Relaxed structures from a DFT study of these cases:
- MoCl5 adsorbed on a full inhibitor layer of isopropanol (bound by iPrOH + OH* → C3H7O* + H2O; 3.6 per nm²) on amorphous Al2O3 with 7.2 OH per nm²
- the reaction [C3H7O]* + MoCl5 → Cl* + [C3H7O]MoCl4 at a full inhibitor layer of isopropanol (bound by iPrOH + OH* → C3H7O* + H2O; 3.6 per nm²) on amorphous Al2O3 with 7.2 OH per nm²
- the reaction O-H* + MoCl5 → O-MoCl4* + HCl at a full inhibitor layer of isopropanol (bound by iPrOH + OH* → C3H7O* + H2O; 3.6 per nm²) on amorphous Al2O3 with 7.2 OH per nm²
- the reaction MoCl5 → MoCl4* + Cl* at a full inhibitor layer of isopropanol (bound by iPrOH + OH* → C3H7O* + H2O; 3.6 per nm²) on amorphous Al2O3 with 7.2 OH per nm²
- MoCl5 adsorbed on a full inhibitor layer of isopropanol (bound by iPrOH + OH* → C3H7O* + H2O; 3.6 per nm²), less one molecule per cell, on amorphous Al2O3 with 7.2 OH per nm²
- the reaction MoCl5 → MoCl4* + Cl* at a full inhibitor layer of isopropanol (bound by iPrOH + OH* → C3H7O* + H2O; 3.6 per nm²), less one molecule per cell, on amorphous Al2O3 with 7.2 OH per nm²
- the reaction [C3H7O]* + MoCl5 → Cl* + [C3H7O]MoCl4 at a full inhibitor layer of isopropanol (bound by iPrOH + OH* → C3H7O* + H2O; 3.6 per nm²), less one molecule per cell, on amorphous Al2O3 with 7.2 OH per nm²
- the reaction O-H* + MoCl5 → O-MoCl4* + HCl at a full inhibitor layer of isopropanol (bound by iPrOH + OH* → C3H7O* + H2O; 3.6 per nm²), less one molecule per cell, on amorphous Al2O3 with 7.2 OH per nm²

They can include metastable forms and reference structures, such as a clean host or a free molecule. Learned potentials proposed many of the starting structures, and made any amorphous part.

A slab (Al36C9Cl5H32MoO61, net moment 1 μB), relaxed in r2SCAN+rVV10 with the first 52 atoms held:
144
Lattice="10.3634 0 0 -0.0736 10.699 0 0 0 30" pbc="T T F"
H 0.559 4.656 6
H 9.607 0.713 6.199
H 5.632 10.403 6.731
O 0.467 5.129 6.829
O 9.748 10.666 6.761
H 9.216 6.821 7.071
O 5.081 10.394 7.52
H 5.85 3.325 7.611
H 1.074 0.032 7.696
O 8.667 6.339 7.703
O 9.895 2.857 7.856
O 7.309 9.059 7.923
O 7.394 1.112 8.008
O 5.21 2.731 8.013
O 2.407 3.369 8.13
Al 9.449 4.684 8.081
Al 1.776 5.05 8.104
O 2.843 6.349 8.106
Al 8.641 10.293 8.097
O 1.708 0.529 8.281
Al 1.059 2.227 8.485
Al 5.694 1.061 8.626
O 7.882 4.029 8.639
O 9.609 8.793 8.656
Al 8.473 2.212 8.85
Al 5.698 9.097 8.78
Al 8.071 7.672 8.858
O 3.776 9.044 9.201
Al 3.864 3.176 9.336
O 0.419 4.942 9.326
O 9.387 0.712 9.424
Al 3.141 7.388 9.432
O 4.031 1.361 9.509
O 6.329 7.542 9.528
Al 2.936 10.63 9.5
O 5.972 10.427 9.972
Al 6.879 4.149 10.114
O 0.801 2.328 10.245
O 5.134 4.168 10.174
Al 10.305 8.272 10.16
O 1.593 7.613 10.329
O 9.011 7.104 10.36
O 7.605 2.534 10.503
O 2.728 4.054 10.619
Al 0.226 0.58 10.739
O 4.096 6.629 10.674
Al 0.954 4.024 10.781
O 1.936 10.629 10.955
O 7.274 5.504 11.122
Al 5.875 6.843 11.183
O 9.971 9.604 11.252
Al 4.009 4.947 11.604
Al 5.884 10.112 11.642
Al 8.889 5.924 11.69
O 10.066 4.545 11.957
Al 8.002 1.806 12.093
Al 1.999 7.28 12.088
O 9.736 1.326 12.212
O 6.383 8.453 12.204
O 4.387 10.536 12.492
O 6.892 0.523 12.603
O 2.482 5.658 12.566
O 5.233 5.967 12.61
O 0.285 7.445 12.68
Al 2.551 10.399 12.7
O 4.499 3.57 12.754
Al 10.09 9.14 12.899
O 2.728 8.542 13.084
O 7.604 3.111 13.172
O 2.286 1.432 13.311
O 8.626 5.935 13.487
O 0.87 10.229 13.559
Al 0.372 1.204 13.721
Al 3.479 2.585 13.806
Al 5.992 3.33 13.77
Al 9.709 4.382 13.815
Al 7.085 8.523 13.892
Al 5.354 0.231 14.042
O 8.832 8.626 13.981
Al 2.287 5.365 14.31
Al 5.126 6.157 14.31
O 0.301 2.908 14.375
Al 9.974 7.057 14.444
O 5.052 1.909 14.464
O 0.571 5.526 14.533
H 1.261 3.247 14.67
O 2.62 3.738 14.782
O 6.495 7.141 14.769
O 9.33 0.92 14.908
O 6.033 4.72 14.887
O 3.498 6.587 14.874
O 3.884 10.006 14.887
O 6.624 9.986 14.858
Al 7.63 5.621 15.044
Al 2.853 8.348 14.968
O 1.002 8.034 15.245
O 8.664 4.148 15.315
Al 8.036 0.061 15.741
Al 9.116 2.52 15.832
O 8.834 6.734 15.848
H 3.859 10.109 15.859
H 0.797 8.288 16.154
O 7.499 1.698 16.331
H 2.195 1.94 16.728
H 9.204 6.605 16.736
O 3.133 8.685 16.704
H 4.851 1.633 16.885
H 6.013 3.872 17.132
H 0.858 3.995 17.219
O 8.63 9.964 17.212
O 10.002 2.329 17.29
H 2.408 6.129 17.374
H 5.648 0.139 17.458
H 9.347 10.573 17.466
C 5.521 1.212 17.637
C 6.847 1.94 17.617
C 1.993 2.258 17.755
C 0.714 3.079 17.82
H 7.649 3.937 17.844
C 6.684 3.424 17.866
H 4.068 6.473 17.891
Cl 6.779 7.813 17.921
C 2.772 8.191 17.961
H 2.851 2.838 18.101
C 3.014 6.693 18.087
H 1.686 8.368 18.128
H 1.894 1.366 18.38
H 7.515 1.529 18.379
Cl 9.974 7.099 18.526
H 5.055 1.313 18.617
H 6.26 3.57 18.861
H 3.283 10.047 18.929
H 4.568 8.828 18.965
C 3.487 8.981 19.043
H 2.761 6.347 19.09
C 0.387 3.484 19.248
Mo 8.399 8.772 19.185
H 9.831 4.072 19.278
Cl 10.204 10.098 19.649
H 1.188 4.084 19.684
H 0.246 2.59 19.86
H 3.159 8.668 20.036
Cl 6.927 10.305 20.065
Cl 8.193 7.594 21.092

A slab (Al36C9Cl5H32MoO61, net moment 1 μB), relaxed in r2SCAN+rVV10 with the first 52 atoms held:
144
Lattice="10.3634 0 0 -0.0736 10.699 0 0 0 30" pbc="T T F"
H 0.559 4.656 6
H 9.607 0.713 6.199
H 5.632 10.403 6.731
O 0.467 5.129 6.829
O 9.748 10.666 6.761
H 9.216 6.821 7.071
O 5.081 10.394 7.52
H 5.85 3.325 7.611
H 1.074 0.032 7.696
O 8.667 6.339 7.703
O 9.895 2.857 7.856
O 7.309 9.059 7.923
O 7.394 1.112 8.008
O 5.21 2.731 8.013
O 2.407 3.369 8.13
Al 9.449 4.684 8.081
Al 1.776 5.05 8.104
O 2.843 6.349 8.106
Al 8.641 10.293 8.097
O 1.708 0.529 8.281
Al 1.059 2.227 8.485
Al 5.694 1.061 8.626
O 7.882 4.029 8.639
O 9.609 8.793 8.656
Al 8.473 2.212 8.85
Al 5.698 9.097 8.78
Al 8.071 7.672 8.858
O 3.776 9.044 9.201
Al 3.864 3.176 9.336
O 0.419 4.942 9.326
O 9.387 0.712 9.424
Al 3.141 7.388 9.432
O 4.031 1.361 9.509
O 6.329 7.542 9.528
Al 2.936 10.63 9.5
O 5.972 10.427 9.972
Al 6.879 4.149 10.114
O 0.801 2.328 10.245
O 5.134 4.168 10.174
Al 10.305 8.272 10.16
O 1.593 7.613 10.329
O 9.011 7.104 10.36
O 7.605 2.534 10.503
O 2.728 4.054 10.619
Al 0.226 0.58 10.739
O 4.096 6.629 10.674
Al 0.954 4.024 10.781
O 1.936 10.629 10.955
O 7.274 5.504 11.122
Al 5.875 6.843 11.183
O 9.971 9.604 11.252
Al 4.009 4.947 11.604
Al 5.896 10.116 11.637
Al 8.891 5.929 11.71
O 10.038 4.528 11.946
Al 8.026 1.818 12.088
Al 2 7.261 12.068
O 9.743 1.309 12.229
O 6.391 8.456 12.199
O 4.395 10.525 12.488
O 6.882 0.564 12.581
O 2.485 5.65 12.561
O 5.229 5.983 12.621
O 0.265 7.403 12.622
O 4.541 3.56 12.737
Al 2.558 10.398 12.688
Al 10.109 9.113 12.894
O 2.725 8.538 13.048
O 7.696 3.128 13.208
O 2.313 1.418 13.334
O 8.591 5.907 13.527
O 0.876 10.219 13.556
Al 0.381 1.19 13.74
Al 3.511 2.588 13.801
Al 6.038 3.35 13.762
Al 9.581 4.32 13.817
Al 7.095 8.499 13.879
Al 5.378 0.235 14.013
O 8.84 8.595 13.96
Al 2.27 5.345 14.299
Al 5.145 6.153 14.328
O 5.098 1.908 14.449
O 0.27 2.894 14.351
Al 9.96 6.986 14.371
O 0.545 5.463 14.496
H 1.198 3.243 14.641
O 2.65 3.736 14.768
O 6.505 7.158 14.813
O 6.654 10.001 14.801
O 6.038 4.71 14.896
O 3.493 6.587 14.871
Al 2.838 8.333 14.918
O 3.915 9.96 14.885
O 9.379 0.893 15
O 0.989 8.002 15.113
Al 7.602 5.635 15.292
O 8.644 4.117 15.431
Al 7.994 10.686 15.747
H 3.829 10.134 15.838
O 8.975 6.744 15.89
H 0.71 8.431 15.929
Al 9.167 2.496 15.954
O 7.634 1.548 16.563
H 9.449 6.356 16.632
O 2.919 8.713 16.689
H 4.916 1.485 16.859
H 2.522 2.388 16.946
H 5.461 3.156 17.022
H 0.881 4.26 17.032
O 8.431 9.494 17.032
O 10.28 2.448 17.258
H 2.798 6.103 17.422
C 5.456 2.176 17.505
H 9.252 9.755 17.469
Cl 6.787 6.016 17.624
H 1.237 8.004 17.639
Cl 5.634 9.088 17.605
C 0.81 3.421 17.749
C 6.855 1.695 17.798
C 2.32 8.182 17.833
C 2.19 2.806 17.896
H 6.797 0.691 18.228
H 2.918 3.557 18.208
C 2.911 6.835 18.223
H 4.912 2.254 18.447
H 7.67 3.6 18.364
H 3.979 6.951 18.428
H 2.162 2.01 18.646
H 1.988 10.153 18.649
Mo 7.402 8.213 18.655
C 7.574 2.591 18.771
Cl 9.505 7.336 18.889
H 8.565 2.209 19
H 9.717 4.454 18.985
C 2.389 9.189 18.97
C 0.325 3.968 19.084
H 2.429 6.449 19.123
H 3.427 9.335 19.28
H 1.034 4.695 19.484
H 6.994 2.659 19.693
H 0.228 3.153 19.806
H 1.82 8.842 19.835
Cl 7.971 9.996 19.974
Cl 6.328 7.316 20.432

A slab (Al36C9H32O61), relaxed in r2SCAN+rVV10 with the first 52 atoms held:
138
Lattice="10.3634 0 0 -0.0736 10.699 0 0 0 27.5" pbc="T T F"
H 0.559 4.656 6
H 9.607 0.713 6.199
H 5.632 10.403 6.731
O 0.467 5.129 6.829
O 9.748 10.666 6.761
H 9.216 6.821 7.071
O 5.081 10.394 7.52
H 5.85 3.325 7.611
H 1.074 0.032 7.696
O 8.667 6.339 7.703
O 9.895 2.857 7.856
O 7.309 9.059 7.923
O 7.394 1.112 8.008
O 5.21 2.731 8.013
O 2.407 3.369 8.13
Al 9.449 4.684 8.081
Al 1.776 5.05 8.104
O 2.843 6.349 8.106
Al 8.641 10.293 8.097
O 1.708 0.529 8.281
Al 1.059 2.227 8.485
Al 5.694 1.061 8.626
O 7.882 4.029 8.639
O 9.609 8.793 8.656
Al 8.473 2.212 8.85
Al 5.698 9.097 8.78
Al 8.071 7.672 8.858
O 3.776 9.044 9.201
Al 3.864 3.176 9.336
O 0.419 4.942 9.326
O 9.387 0.712 9.424
Al 3.141 7.388 9.432
O 4.031 1.361 9.509
O 6.329 7.542 9.528
Al 2.936 10.63 9.5
O 5.972 10.427 9.972
Al 6.879 4.149 10.114
O 0.801 2.328 10.245
O 5.134 4.168 10.174
Al 10.305 8.272 10.16
O 1.593 7.613 10.329
O 9.011 7.104 10.36
O 7.605 2.534 10.503
O 2.728 4.054 10.619
Al 0.226 0.58 10.739
O 4.096 6.629 10.674
Al 0.954 4.024 10.781
O 1.936 10.629 10.955
O 7.274 5.504 11.122
Al 5.875 6.843 11.183
O 9.971 9.604 11.252
Al 4.009 4.947 11.604
Al 5.886 10.122 11.643
Al 8.894 5.932 11.703
O 10.055 4.542 11.956
Al 8.013 1.816 12.088
Al 1.983 7.268 12.081
O 9.743 1.334 12.205
O 6.371 8.448 12.194
O 4.387 10.53 12.505
O 6.89 0.55 12.577
O 2.474 5.651 12.563
O 5.233 5.972 12.621
O 0.259 7.415 12.658
Al 2.548 10.398 12.69
O 4.519 3.563 12.753
Al 10.093 9.119 12.899
O 2.719 8.538 13.064
O 7.632 3.126 13.176
O 2.306 1.425 13.322
O 8.61 5.918 13.516
O 0.866 10.23 13.543
Al 0.385 1.211 13.709
Al 3.497 2.585 13.814
Al 6.01 3.336 13.772
Al 9.671 4.348 13.815
Al 7.061 8.504 13.874
Al 5.343 0.23 14.05
O 8.813 8.612 13.966
Al 2.267 5.356 14.305
Al 5.123 6.147 14.324
O 0.315 2.912 14.351
O 5.072 1.912 14.487
O 0.548 5.509 14.533
Al 9.951 7.029 14.461
H 1.259 3.25 14.647
O 2.641 3.743 14.778
O 6.487 7.143 14.81
O 6.62 9.987 14.791
O 9.356 0.941 14.898
O 6.037 4.716 14.91
O 3.484 6.577 14.866
Al 2.839 8.34 14.933
O 3.878 9.989 14.911
Al 7.636 5.617 15.097
O 0.968 8.047 15.175
O 8.646 4.119 15.345
Al 8.044 10.646 15.664
Al 9.123 2.492 15.894
O 8.852 6.719 15.945
H 3.874 10.075 15.883
H 0.742 8.492 16.001
H 8.578 7.56 16.364
O 7.617 1.51 16.473
O 3.025 8.603 16.685
H 2.207 1.816 16.826
H 1.008 4.016 16.837
O 8.545 9.4 16.774
H 4.98 1.142 17.03
H 5.936 3.471 17.182
O 10.072 2.482 17.32
H 2.12 6.847 17.292
H 4.569 6.579 17.485
H 5.872 10.43 17.542
C 0.833 3.276 17.634
H 8.926 9.661 17.614
C 6.939 1.655 17.748
C 2.065 2.391 17.746
C 2.724 7.678 17.702
C 5.704 0.774 17.762
H 2.966 2.987 17.915
C 6.602 3.113 17.97
H 7.509 3.721 17.982
C 4.009 7.091 18.27
H 0.986 8.789 18.359
H 7.646 1.325 18.519
H 1.944 1.686 18.572
H 5.231 0.805 18.745
H 4.634 7.893 18.67
H 10.067 4.698 18.795
C 1.902 8.367 18.782
H 6.1 3.236 18.932
C 0.568 4.043 18.92
H 3.803 6.375 19.07
H 1.429 4.657 19.195
H 2.476 9.19 19.215
H 1.625 7.672 19.577
H 0.361 3.346 19.736

A slab (Al36C9Cl5H32MoO61, net moment 1 μB), relaxed in r2SCAN+rVV10 with the first 52 atoms held:
144
Lattice="10.3634 0 0 -0.0736 10.699 0 0 0 30" pbc="T T F"
H 0.559 4.656 6
H 9.607 0.713 6.199
H 5.632 10.403 6.731
O 0.467 5.129 6.829
O 9.748 10.666 6.761
H 9.216 6.821 7.071
O 5.081 10.394 7.52
H 5.85 3.325 7.611
H 1.074 0.032 7.696
O 8.667 6.339 7.703
O 9.895 2.857 7.856
O 7.309 9.059 7.923
O 7.394 1.112 8.008
O 5.21 2.731 8.013
O 2.407 3.369 8.13
Al 9.449 4.684 8.081
Al 1.776 5.05 8.104
O 2.843 6.349 8.106
Al 8.641 10.293 8.097
O 1.708 0.529 8.281
Al 1.059 2.227 8.485
Al 5.694 1.061 8.626
O 7.882 4.029 8.639
O 9.609 8.793 8.656
Al 8.473 2.212 8.85
Al 5.698 9.097 8.78
Al 8.071 7.672 8.858
O 3.776 9.044 9.201
Al 3.864 3.176 9.336
O 0.419 4.942 9.326
O 9.387 0.712 9.424
Al 3.141 7.388 9.432
O 4.031 1.361 9.509
O 6.329 7.542 9.528
Al 2.936 10.63 9.5
O 5.972 10.427 9.972
Al 6.879 4.149 10.114
O 0.801 2.328 10.245
O 5.134 4.168 10.174
Al 10.305 8.272 10.16
O 1.593 7.613 10.329
O 9.011 7.104 10.36
O 7.605 2.534 10.503
O 2.728 4.054 10.619
Al 0.226 0.58 10.739
O 4.096 6.629 10.674
Al 0.954 4.024 10.781
O 1.936 10.629 10.955
O 7.274 5.504 11.122
Al 5.875 6.843 11.183
O 9.971 9.604 11.252
Al 4.009 4.947 11.604
Al 5.885 10.12 11.645
Al 8.892 5.934 11.7
O 10.054 4.539 11.952
Al 8.01 1.809 12.085
Al 1.984 7.268 12.082
O 9.742 1.331 12.213
O 6.373 8.45 12.204
O 4.385 10.533 12.505
O 6.901 0.536 12.577
O 2.469 5.646 12.554
O 5.234 5.971 12.618
O 0.262 7.417 12.662
Al 2.546 10.388 12.693
O 4.502 3.569 12.761
Al 10.089 9.117 12.9
O 2.722 8.533 13.067
O 7.621 3.107 13.183
O 2.293 1.423 13.312
O 8.612 5.918 13.506
O 0.863 10.224 13.546
Al 0.39 1.205 13.711
Al 3.486 2.575 13.808
Al 5.999 3.33 13.771
Al 9.684 4.36 13.8
Al 7.069 8.516 13.886
O 8.821 8.605 13.979
Al 5.322 0.222 14.065
Al 2.27 5.352 14.294
Al 5.126 6.152 14.321
O 0.292 2.904 14.376
O 5.06 1.911 14.48
O 0.553 5.507 14.52
Al 9.957 7.033 14.468
H 1.282 3.251 14.655
O 2.587 3.717 14.767
O 6.494 7.146 14.806
O 6.623 10.005 14.809
O 9.371 0.926 14.934
O 6.036 4.716 14.893
O 3.484 6.556 14.855
Al 2.842 8.326 14.946
O 3.872 9.994 14.909
Al 7.626 5.615 15.078
O 0.977 8.033 15.199
O 8.651 4.131 15.324
Al 8.071 0.012 15.706
Al 9.109 2.516 15.811
O 8.868 6.655 15.935
H 3.878 10.029 15.889
H 0.784 8.413 16.068
O 7.631 1.598 16.47
H 8.601 7.433 16.454
H 0.778 4.37 16.701
O 3.09 8.589 16.671
H 4.963 1.192 16.995
H 5.839 3.55 17.143
Cl 8.658 9.386 17.241
H 2.452 2.606 17.281
O 10.173 2.66 17.256
H 4.64 6.527 17.427
H 2.198 6.868 17.385
C 0.693 3.807 17.632
H 5.877 10.519 17.596
C 6.895 1.772 17.746
C 2.844 7.695 17.743
C 5.683 0.869 17.752
C 6.533 3.225 17.921
H 7.422 3.861 17.907
H 10.186 1.944 17.989
C 2.028 3.244 18.058
H 2.721 4.071 18.232
C 4.154 7.092 18.227
H 9.428 5.035 18.325
H 7.581 1.457 18.534
H 1.18 8.868 18.497
H 4.831 7.887 18.551
H 5.206 0.925 18.732
C 0.013 4.639 18.688
H 6.065 3.357 18.898
H 0.654 5.488 18.936
C 2.115 8.428 18.854
O 10.181 0.886 19.017
H 1.935 2.682 18.99
H 3.991 6.422 19.074
H 2.738 9.24 19.239
H 10.207 4.068 19.602
H 1.877 7.766 19.688
Cl 7.691 10.215 20.603
Mo 9.721 0.801 20.654
Cl 8.293 2.612 21.016
Cl 0.294 9.664 21.609
Cl 0.993 2.094 21.687

A slab (Al36C9Cl5H32MoO61, net moment 1 μB), relaxed in r2SCAN+rVV10 with the first 52 atoms held:
144
Lattice="10.3634 0 0 -0.0736 10.699 0 0 0 30" pbc="T T F"
H 0.559 4.656 6
H 9.607 0.713 6.199
H 5.632 10.403 6.731
O 0.467 5.129 6.829
O 9.748 10.666 6.761
H 9.216 6.821 7.071
O 5.081 10.394 7.52
H 5.85 3.325 7.611
H 1.074 0.032 7.696
O 8.667 6.339 7.703
O 9.895 2.857 7.856
O 7.309 9.059 7.923
O 7.394 1.112 8.008
O 5.21 2.731 8.013
O 2.407 3.369 8.13
Al 9.449 4.684 8.081
Al 1.776 5.05 8.104
O 2.843 6.349 8.106
Al 8.641 10.293 8.097
O 1.708 0.529 8.281
Al 1.059 2.227 8.485
Al 5.694 1.061 8.626
O 7.882 4.029 8.639
O 9.609 8.793 8.656
Al 8.473 2.212 8.85
Al 5.698 9.097 8.78
Al 8.071 7.672 8.858
O 3.776 9.044 9.201
Al 3.864 3.176 9.336
O 0.419 4.942 9.326
O 9.387 0.712 9.424
Al 3.141 7.388 9.432
O 4.031 1.361 9.509
O 6.329 7.542 9.528
Al 2.936 10.63 9.5
O 5.972 10.427 9.972
Al 6.879 4.149 10.114
O 0.801 2.328 10.245
O 5.134 4.168 10.174
Al 10.305 8.272 10.16
O 1.593 7.613 10.329
O 9.011 7.104 10.36
O 7.605 2.534 10.503
O 2.728 4.054 10.619
Al 0.226 0.58 10.739
O 4.096 6.629 10.674
Al 0.954 4.024 10.781
O 1.936 10.629 10.955
O 7.274 5.504 11.122
Al 5.875 6.843 11.183
O 9.971 9.604 11.252
Al 4.009 4.947 11.604
Al 5.902 10.121 11.64
Al 8.89 5.931 11.716
O 10.046 4.54 11.954
Al 8.032 1.818 12.083
Al 1.997 7.265 12.074
O 9.754 1.323 12.215
O 6.393 8.449 12.193
O 4.403 10.519 12.496
O 6.905 0.555 12.572
O 2.472 5.65 12.567
O 5.229 5.981 12.62
O 0.258 7.408 12.632
O 4.536 3.551 12.725
Al 2.564 10.394 12.686
Al 10.115 9.122 12.898
O 2.716 8.542 13.055
O 7.68 3.13 13.187
O 2.325 1.423 13.314
O 8.604 5.91 13.549
O 0.882 10.233 13.545
Al 0.413 1.215 13.712
Al 6.029 3.331 13.74
Al 3.515 2.588 13.802
Al 9.618 4.325 13.823
Al 7.088 8.484 13.866
Al 5.362 0.216 14.041
O 8.84 8.601 13.977
O 0.313 2.914 14.333
Al 2.269 5.365 14.315
Al 5.141 6.147 14.326
Al 9.952 7.012 14.384
O 5.097 1.901 14.45
O 0.537 5.49 14.543
H 1.25 3.261 14.626
O 2.657 3.748 14.759
O 6.541 7.119 14.801
O 6.673 9.992 14.781
O 9.412 0.924 14.946
O 6.015 4.687 14.877
O 3.498 6.598 14.858
Al 2.826 8.343 14.94
O 3.931 9.955 14.903
O 0.957 8.024 15.123
Al 7.578 5.565 15.264
O 8.645 4.093 15.4
Al 8.067 10.664 15.656
H 3.853 10.074 15.871
Al 9.19 2.486 15.97
O 8.937 6.75 15.98
H 0.741 8.422 15.976
H 1.835 1.103 16.14
O 7.715 1.441 16.592
H 9.479 6.202 16.574
O 2.903 8.715 16.675
H 5.054 1.918 16.824
O 8.58 9.346 16.82
H 1.729 3.41 17.024
H 1.898 6.124 17.054
C 1.886 1.283 17.22
O 10.231 2.574 17.299
H 5.953 3.344 17.329
Cl 5.715 8.561 17.43
H 2.938 1.25 17.512
C 5.683 2.327 17.612
C 1.241 2.61 17.599
H 1.365 0.462 17.721
Cl 6.944 5.759 17.661
H 3.511 6.375 17.747
C 6.917 1.484 17.832
Mo 7.913 8.05 17.815
C 2.281 8.142 17.806
H 1.197 8.367 17.772
C 2.453 6.626 17.853
H 6.613 0.448 18.015
H 5.106 2.371 18.537
H 8.07 3.006 18.839
H 2.093 6.226 18.801
Cl 9.614 6.909 18.915
C 7.765 1.967 18.984
H 2.777 9.865 19.013
H 8.667 1.367 19.099
C 1.408 2.907 19.079
C 2.799 8.777 19.087
H 2.464 3.009 19.342
H 0.897 3.838 19.33
H 3.823 8.463 19.291
H 0.973 2.104 19.677
Cl 7.555 9.091 19.821
H 7.18 1.902 19.903
H 2.174 8.482 19.93
H 9.599 9.687 20.762
Cl 0.197 10.395 21.251

A slab (Al36C9Cl4H31MoO61, net moment 1 μB), relaxed in r2SCAN+rVV10 with the first 52 atoms held:
142
Lattice="10.3634 0 0 -0.0736 10.699 0 0 0 30" pbc="T T F"
H 0.559 4.656 6
H 9.607 0.713 6.199
H 5.632 10.403 6.731
O 0.467 5.129 6.829
O 9.748 10.666 6.761
H 9.216 6.821 7.071
O 5.081 10.394 7.52
H 5.85 3.325 7.611
H 1.074 0.032 7.696
O 8.667 6.339 7.703
O 9.895 2.857 7.856
O 7.309 9.059 7.923
O 7.394 1.112 8.008
O 5.21 2.731 8.013
O 2.407 3.369 8.13
Al 9.449 4.684 8.081
Al 1.776 5.05 8.104
O 2.843 6.349 8.106
Al 8.641 10.293 8.097
O 1.708 0.529 8.281
Al 1.059 2.227 8.485
Al 5.694 1.061 8.626
O 7.882 4.029 8.639
O 9.609 8.793 8.656
Al 8.473 2.212 8.85
Al 5.698 9.097 8.78
Al 8.071 7.672 8.858
O 3.776 9.044 9.201
Al 3.864 3.176 9.336
O 0.419 4.942 9.326
O 9.387 0.712 9.424
Al 3.141 7.388 9.432
O 4.031 1.361 9.509
O 6.329 7.542 9.528
Al 2.936 10.63 9.5
O 5.972 10.427 9.972
Al 6.879 4.149 10.114
O 0.801 2.328 10.245
O 5.134 4.168 10.174
Al 10.305 8.272 10.16
O 1.593 7.613 10.329
O 9.011 7.104 10.36
O 7.605 2.534 10.503
O 2.728 4.054 10.619
Al 0.226 0.58 10.739
O 4.096 6.629 10.674
Al 0.954 4.024 10.781
O 1.936 10.629 10.955
O 7.274 5.504 11.122
Al 5.875 6.843 11.183
O 9.971 9.604 11.252
Al 4.009 4.947 11.604
Al 5.901 10.121 11.64
Al 8.89 5.932 11.715
O 10.044 4.538 11.953
Al 8.032 1.818 12.084
Al 1.996 7.263 12.073
O 9.753 1.323 12.215
O 6.392 8.45 12.197
O 4.402 10.52 12.499
O 6.903 0.556 12.573
O 2.473 5.649 12.566
O 5.229 5.983 12.621
O 0.256 7.404 12.628
O 4.538 3.552 12.726
Al 2.562 10.394 12.682
Al 10.114 9.119 12.897
O 2.716 8.541 13.055
O 7.685 3.13 13.189
O 2.324 1.422 13.312
O 8.6 5.907 13.548
O 0.881 10.231 13.544
Al 0.411 1.212 13.71
Al 6.031 3.333 13.742
Al 3.516 2.587 13.801
Al 9.609 4.322 13.82
Al 7.088 8.486 13.87
Al 5.365 0.215 14.042
O 8.839 8.597 13.973
O 0.307 2.911 14.334
Al 2.268 5.36 14.312
Al 5.14 6.151 14.329
O 5.098 1.9 14.45
Al 9.951 7.006 14.382
O 0.536 5.484 14.537
H 1.243 3.26 14.625
O 2.654 3.744 14.76
O 6.534 7.127 14.812
O 6.676 9.996 14.788
O 9.411 0.921 14.947
O 6.018 4.69 14.877
O 3.495 6.594 14.86
Al 2.827 8.339 14.939
O 3.944 9.942 14.908
O 0.959 8.02 15.118
Al 7.58 5.571 15.27
O 8.644 4.091 15.406
Al 8.068 10.666 15.665
H 3.879 10.054 15.877
H 1.888 1.189 16.014
Al 9.204 2.486 15.966
O 8.942 6.742 15.97
H 0.731 8.424 15.965
O 7.729 1.447 16.604
H 9.479 6.2 16.574
O 2.907 8.704 16.678
H 5.057 1.892 16.815
O 8.602 9.338 16.804
C 1.904 1.261 17.107
H 1.764 3.398 17.102
H 1.954 6.1 17.079
O 10.257 2.563 17.289
H 5.937 3.35 17.258
H 2.947 1.187 17.425
H 1.361 0.4 17.507
Cl 5.737 8.625 17.538
C 5.682 2.341 17.584
C 1.263 2.553 17.597
Cl 6.91 5.801 17.656
H 1.17 8.331 17.721
C 6.928 1.526 17.838
H 3.539 6.411 17.81
C 2.259 8.14 17.797
Mo 7.941 8.072 17.843
C 2.472 6.632 17.882
H 6.643 0.495 18.068
H 5.103 2.416 18.507
H 8.053 3.112 18.778
H 2.096 6.239 18.828
Cl 9.614 6.829 18.883
C 7.764 2.076 18.969
H 2.672 9.906 18.972
H 8.672 1.493 19.113
C 1.426 2.71 19.1
C 2.71 8.822 19.081
H 3.73 8.536 19.336
H 2.48 2.792 19.375
H 0.907 3.609 19.438
H 0.995 1.85 19.62
Cl 7.761 9.164 19.825
H 7.174 2.045 19.887
H 2.055 8.533 19.906
